Relaxed point defects in YGaO3 (Pnma)

Each is one defect in a periodic cell, named by the atoms that it adds and removes. Nearby atoms may have rearranged, and its site needn't be the most stable one. Unless it was free, the lattice is the bulk crystal's, which may come from another functional.

One interstitial Br atom (BrGa16O48Y16, charge -1), loosely relaxed in r2SCAN:
81
Lattice="0 0 10.5118 -5.5355 -7.5459 5.2559 5.5355 -7.5459 5.2559" pbc="T T T"
Y -0.351 -1.905 2.703
O 1.112 -3.336 3.596
O -1.725 -3.457 4.205
O 0.171 -5.63 4.473
Y -3.42 -5.516 4.827
Ga -0.103 -3.898 5.219
Ga -0.006 -0.038 5.193
Y 3.032 -5.682 5.278
O 0.093 -1.942 5.74
O 1.604 -7.129 6.293
O -4.159 -7.028 6.282
Br -1.594 -6.573 6.299
O 1.687 -4.183 6.269
O 4.312 -7.062 6.802
O -0.941 -3.977 7.002
O 3.003 -9.448 7.191
O -2.469 -9.329 7.359
Ga -2.745 -11.237 7.842
Y -0.124 -9.556 7.86
Ga 2.77 -7.582 7.86
Y 0.393 -5.576 7.892
Ga -2.705 -3.844 7.896
Ga 2.773 -3.788 7.883
Y -0.336 -1.878 7.928
Ga -2.637 -7.591 8.295
O -0.642 -7.532 8.354
O 2.554 -5.674 8.462
O -3.005 -5.653 8.603
O -4.482 -7.951 8.849
O 1.17 -11.12 8.948
O 1.121 -3.324 8.917
O 1.441 -8.268 9.02
O -1.677 -10.862 9.437
O 3.957 -8.014 9.41
O -1.65 -3.364 9.507
O -0.192 -13.154 9.854
O -2.101 -7.861 10.106
O -0.129 -5.628 10.077
Ga -0.093 -7.616 10.312
Y -3.278 -9.596 10.45
Ga -0.143 -11.247 10.511
Y 2.493 -9.462 10.499
Ga 0.012 -3.715 10.495
Y 3.124 -5.651 10.586
Y -2.388 -5.678 10.778
O 0.196 -9.432 10.979
O 0.227 -1.868 11.057
O 1.725 -7.154 11.478
O 1.741 -4.095 11.491
O 1.616 -11.648 11.622
O -4.035 -7.14 11.589
O -1.119 -11.749 12.094
O 4.418 -7.188 12.053
O -1.031 -4.125 12.108
O -0.975 -7.179 12.155
O -2.61 -9.484 12.536
O 2.985 -9.45 12.662
Y 0.463 -5.651 12.848
Ga -2.726 -7.614 13.023
Ga -2.72 -3.717 13.028
Y 0.363 -13.247 13.074
Y -0.358 -9.433 13.136
Ga 2.796 -7.543 13.067
O -2.929 -5.658 13.26
O 2.697 -5.629 13.57
O 1.082 -10.9 14.122
O 1.192 -8.01 14.061
O -4.367 -7.856 14.207
O -1.59 -8.098 14.533
O -1.693 -10.91 14.71
O 3.864 -7.934 14.712
O -0.226 -13.198 15.244
Ga 0.116 -7.481 15.502
Y 2.389 -9.461 15.552
Ga -0.02 -11.274 15.664
Y -3.082 -9.359 15.694
Ga 5.421 -7.575 15.777
O 0.174 -9.346 16.21
O 1.626 -11.616 16.729
O -1.079 -11.636 17.307
Y 0.281 -13.205 18.085

One interstitial Br atom (BrGa16O48Y16, charge +1), loosely relaxed in r2SCAN:
81
Lattice="0 0 10.5118 -5.5355 -7.5459 5.2559 5.5355 -7.5459 5.2559" pbc="T T T"
Ga 2.727 -3.78 2.689
Y -0.402 -1.832 2.702
O 1.067 -3.272 3.62
O -1.745 -3.285 4.202
O -0.324 -5.45 4.36
Ga 0.836 -6.788 4.734
Y -2.645 -5.367 5.199
Ga -0.046 -3.729 5.208
Ga -5.483 -7.534 5.282
Y 3.344 -5.58 5.449
Br -1.262 -7.686 5.589
O 0.132 -1.895 5.819
O 1.628 -4.234 6.23
O 1.745 -7.019 6.263
O -3.882 -7.031 6.368
O -1.148 -4.296 6.756
O 4.472 -7.105 6.885
O 2.949 -9.368 7.319
O -2.606 -9.436 7.421
O -0.995 -7.221 7.413
Ga 2.776 -7.518 7.898
Y 0.391 -5.565 7.86
Ga -2.749 -3.772 7.893
Ga 2.743 -3.754 7.855
Y -0.363 -9.451 8.037
Ga -2.844 -7.535 8
Y -0.377 -1.811 7.986
O 2.59 -5.634 8.406
O -2.978 -5.631 8.496
O 1.127 -10.94 8.932
O -4.508 -7.92 8.93
O 1.126 -7.932 8.94
O 1.06 -3.372 8.873
O -1.656 -3.319 9.424
O -1.69 -10.987 9.535
O 3.849 -7.895 9.501
O -1.781 -7.945 9.639
O -0.056 -13.181 9.971
O -0.178 -5.622 10.033
Y -3.205 -9.47 10.368
Y 2.401 -9.346 10.43
Ga 0.02 -11.274 10.507
Ga -0.044 -7.553 10.491
Ga 5.497 -7.559 10.534
Ga -0.077 -3.703 10.45
Y -2.43 -5.718 10.622
Y 3.148 -5.649 10.574
O 0.19 -9.405 11.002
O 0.206 -1.869 11.064
O -3.922 -7.182 11.536
O 1.687 -7.103 11.55
O 1.68 -4.144 11.521
O 1.609 -11.606 11.615
O -1.149 -4.061 12.048
O -1.055 -11.712 12.138
O -1.109 -7.104 12.073
O 4.425 -7.147 12.16
O -2.596 -9.517 12.45
O 2.991 -9.439 12.568
Y 0.312 -5.54 12.725
Ga -2.81 -7.613 13.029
Y 0.387 -13.18 13.132
Ga 2.783 -7.556 13.136
Y -0.339 -9.576 13.159
O -2.939 -5.692 13.599
O 2.299 -5.76 13.949
O 1.17 -8.15 14.11
O 1.088 -10.961 14.204
O -4.42 -7.963 14.19
O -1.703 -8.312 14.355
O -1.704 -11.003 14.772
O 3.872 -7.916 14.779
O -0.192 -13.216 15.288
Y -3.167 -9.578 15.721
Y 2.361 -9.482 15.685
Ga 0.002 -11.355 15.836
O 0.349 -9.678 16.544
O 1.689 -11.843 16.819
O -1.201 -11.84 17.45
Y 0.386 -13.229 18.283
Ga 2.738 -11.269 18.346

One interstitial Br atom (BrGa16O48Y16, charge +3), loosely relaxed in r2SCAN:
81
Lattice="0 0 10.5118 -5.5355 -7.5459 5.2559 5.5355 -7.5459 5.2559" pbc="T T T"
Y -0.268 -1.791 2.592
O 1.134 -3.334 3.622
O -1.453 -3.22 4.03
O -0.264 -5.674 4.703
Y -2.462 -6.331 5.193
Ga 0.132 -3.815 5.189
Ga 0.097 -7.558 5.267
Y 3.177 -5.648 5.341
Br -2.753 -3.781 5.281
O 0.154 -1.931 5.843
O 1.699 -7.106 6.258
O 1.65 -4.22 6.265
O -3.955 -7.29 6.407
O -1.35 -4.176 6.683
O 4.445 -7.127 6.81
O -1.085 -7.2 6.877
O 3.01 -9.397 7.301
O -2.567 -9.429 7.356
Ga 2.78 -7.511 7.816
Y 0.371 -5.676 7.778
Ga -2.74 -11.309 7.896
Ga 2.746 -3.771 7.87
Y -0.376 -9.398 7.992
Ga -2.775 -7.548 7.96
Y -0.397 -1.824 8.01
O 2.563 -5.642 8.419
O -3.005 -5.668 8.495
O 1.04 -3.396 8.829
O 1.078 -7.868 8.886
O -4.443 -7.948 8.968
O 1.37 -10.885 9.124
O 3.948 -7.759 9.388
O -1.643 -10.865 9.504
O -1.691 -7.969 9.509
O -1.669 -3.347 9.47
O -0.134 -13.148 9.933
O -0.247 -5.662 9.909
Y -3.165 -9.43 10.421
Ga -0.009 -15.062 10.493
Y 2.442 -8.776 10.538
Ga -5.519 -7.563 10.544
Ga -0.092 -7.509 10.503
Ga -0.01 -3.808 10.458
Ga -0.121 -11.261 10.579
Y -2.426 -5.677 10.635
Y 3.184 -5.527 10.58
O 0.149 -1.902 10.941
O 0.253 -9.397 11.067
O -3.866 -7.186 11.544
O 1.654 -7.006 11.547
O 1.696 -4.115 11.504
O 1.458 -11.844 11.766
O -1.059 -4.194 12.048
O -1.125 -11.749 12.147
O 4.397 -7.175 12.097
O -1.087 -7.144 12.12
O -2.553 -9.466 12.562
O 2.899 -9.411 12.665
Ga -2.672 -3.748 12.982
Ga -2.75 -7.612 13.06
Y 0.359 -5.636 13.052
Y 0.276 -13.288 13.187
Y -0.346 -9.443 13.232
Ga 2.758 -7.478 13.21
Ga 2.676 -11.319 13.329
O -2.894 -5.66 13.605
O 2.565 -5.616 13.712
O -4.363 -7.901 14.211
O 1.093 -7.924 14.162
O 1.07 -10.866 14.254
O -1.638 -8.084 14.725
O 3.876 -7.889 14.743
O -1.686 -10.968 14.775
O -0.13 -13.17 15.356
Y -3.17 -9.566 15.701
Y 2.432 -9.386 15.671
Ga 0.017 -11.263 15.832
O 0.248 -9.404 16.378
O 1.677 -11.71 16.83
O -1.032 -11.671 17.457
Y 0.403 -13.245 18.273

One interstitial Br atom (BrGa16O48Y16, atomic moments summing to 0.9 μB), loosely relaxed in r2SCAN:
81
Lattice="0 0 10.5118 -5.5355 -7.5459 5.2559 5.5355 -7.5459 5.2559" pbc="T T T"
Y -0.405 -1.95 2.727
O 1.062 -3.385 3.656
O -1.797 -3.371 4.174
O -0.326 -5.629 4.517
Y -2.723 -5.491 4.987
Ga -0.069 -3.836 5.229
Ga 5.52 -7.539 5.275
Y 3.154 -5.632 5.3
O 0.067 -1.916 5.775
O 1.717 -7.147 6.094
O -3.967 -7.046 6.336
O 1.658 -4.173 6.264
O 4.403 -7.033 6.804
Br -1.251 -6.91 6.781
O -1.084 -4.051 6.885
O 3.207 -9.469 6.956
O -2.629 -9.403 7.371
Ga 2.791 -7.59 7.72
Ga -2.771 -3.817 7.893
Y -0.327 -9.515 7.992
Y 0.446 -5.333 8.033
Y -0.378 -1.857 7.971
Ga -3.063 -7.601 8.065
O 2.6 -5.666 8.388
O 1.689 -8.834 8.586
O -3.1 -5.628 8.557
O 0.363 -7.435 8.726
O 1.024 -11.194 8.789
O -4.616 -7.996 8.922
O 1.114 -3.323 8.929
O 3.873 -7.929 9.435
O -1.705 -10.922 9.468
O -1.645 -3.341 9.465
O -1.954 -7.901 9.641
O -0.147 -13.206 9.928
O -0.241 -5.54 10.147
Y -3.258 -9.501 10.414
Ga -0.011 -11.309 10.45
Y 2.52 -9.396 10.547
Ga -0.115 -7.536 10.498
Ga 5.455 -7.546 10.494
Y 3.12 -5.641 10.558
Ga -0.061 -3.671 10.591
Y -2.449 -5.685 10.685
O 0.218 -9.421 10.91
O 0.263 -1.847 11.091
O 1.684 -7.167 11.42
O 1.668 -11.648 11.521
O -3.973 -7.193 11.524
O 1.682 -4.145 11.523
O -1.085 -11.665 12.065
O -1.092 -7.204 12.112
O 4.384 -7.133 12.075
O -1.092 -4.157 12.167
O -2.607 -9.455 12.519
O 2.935 -9.411 12.725
Y 0.373 -5.653 12.904
Y 0.303 -13.139 13.052
Ga -2.728 -11.299 13.097
Y -0.397 -9.43 13.103
Ga -2.809 -7.606 13.081
Ga 2.779 -7.495 13.098
Ga 2.742 -3.757 13.118
O -2.968 -5.685 13.384
O 2.555 -5.65 13.655
O 1.085 -7.938 13.976
O 1.033 -10.877 14.091
O -4.41 -7.946 14.192
O -1.665 -7.999 14.631
O -1.691 -10.909 14.689
O 3.893 -7.91 14.704
O -0.23 -13.177 15.222
Y 2.368 -9.409 15.494
Ga 0.118 -7.499 15.496
Ga -0.023 -11.265 15.716
Y -3.102 -9.424 15.679
O 0.164 -9.375 16.265
O 1.636 -11.671 16.69
O -1.128 -11.686 17.324
Y 0.329 -13.189 18.226
Ga 2.708 -11.183 18.247

One interstitial Br atom (BrGa16O48Y16, charge +2, atomic moments summing to 0.9 μB), loosely relaxed in r2SCAN:
81
Lattice="0 0 10.5118 -5.5355 -7.5459 5.2559 5.5355 -7.5459 5.2559" pbc="T T T"
Ga 2.72 -3.784 2.684
Y -0.409 -1.83 2.708
O 1.049 -3.299 3.614
O -1.745 -3.294 4.198
O -0.356 -5.489 4.396
Ga 0.922 -6.728 4.698
Y -2.618 -5.428 5.204
Ga -0.058 -3.733 5.212
Ga -5.485 -7.541 5.272
Y 3.366 -5.563 5.48
Br -1.129 -7.823 5.606
O 0.128 -1.891 5.808
O 1.632 -4.224 6.227
O -3.814 -7.084 6.324
O 1.761 -7.019 6.258
O -1.144 -4.307 6.757
O 4.493 -7.107 6.881
O 2.931 -9.358 7.312
O -2.604 -9.443 7.432
O -0.962 -7.257 7.393
Ga 2.726 -11.251 7.846
Ga 2.776 -7.514 7.898
Y 0.401 -5.566 7.861
Ga -2.745 -3.777 7.882
Ga -2.835 -7.545 7.997
Y -0.372 -1.816 7.97
Y -0.404 -9.445 8.179
O 2.601 -5.626 8.396
O -2.966 -5.642 8.489
O 1.116 -10.937 8.933
O -4.504 -7.918 8.921
O 1.059 -3.371 8.875
O 1.129 -7.915 8.953
O -1.663 -3.32 9.416
O -1.687 -10.996 9.541
O 3.848 -7.895 9.496
O -1.768 -7.962 9.633
O -0.045 -13.192 9.978
O -0.199 -5.619 10.032
Y -3.22 -9.481 10.371
Y 2.415 -9.351 10.426
Ga -0.083 -3.706 10.445
Ga 0.046 -11.298 10.522
Ga 5.495 -7.555 10.53
Ga -0.039 -7.53 10.508
Y -2.453 -5.686 10.628
Y 3.127 -5.657 10.571
O 0.19 -9.41 10.97
O 0.181 -1.871 11.061
O -3.931 -7.153 11.535
O 1.666 -4.146 11.525
O 1.632 -11.642 11.605
O 1.668 -7.094 11.567
O -1.183 -4.06 12.033
O -1.036 -11.7 12.149
O -1.124 -7.101 12.079
O 4.415 -7.139 12.154
O -2.594 -9.502 12.452
O 2.985 -9.444 12.564
Y 0.281 -5.518 12.736
Ga -2.813 -7.61 13.029
Y 0.398 -13.194 13.13
Ga -2.789 -11.287 13.119
Y -0.327 -9.56 13.13
Ga 2.78 -7.562 13.127
O -2.951 -5.674 13.58
O 2.289 -5.765 13.971
O 1.176 -8.157 14.128
O 1.078 -10.948 14.214
O -4.411 -7.97 14.184
O -1.678 -8.317 14.376
O -1.714 -10.981 14.78
O 3.879 -7.924 14.766
O -0.201 -13.217 15.273
Y -3.201 -9.563 15.729
Y 2.403 -9.467 15.662
Ga -0.05 -11.365 15.799
O 0.285 -9.626 16.557
O 1.635 -11.728 16.807
O -1.206 -11.832 17.435
Y 0.369 -13.215 18.287
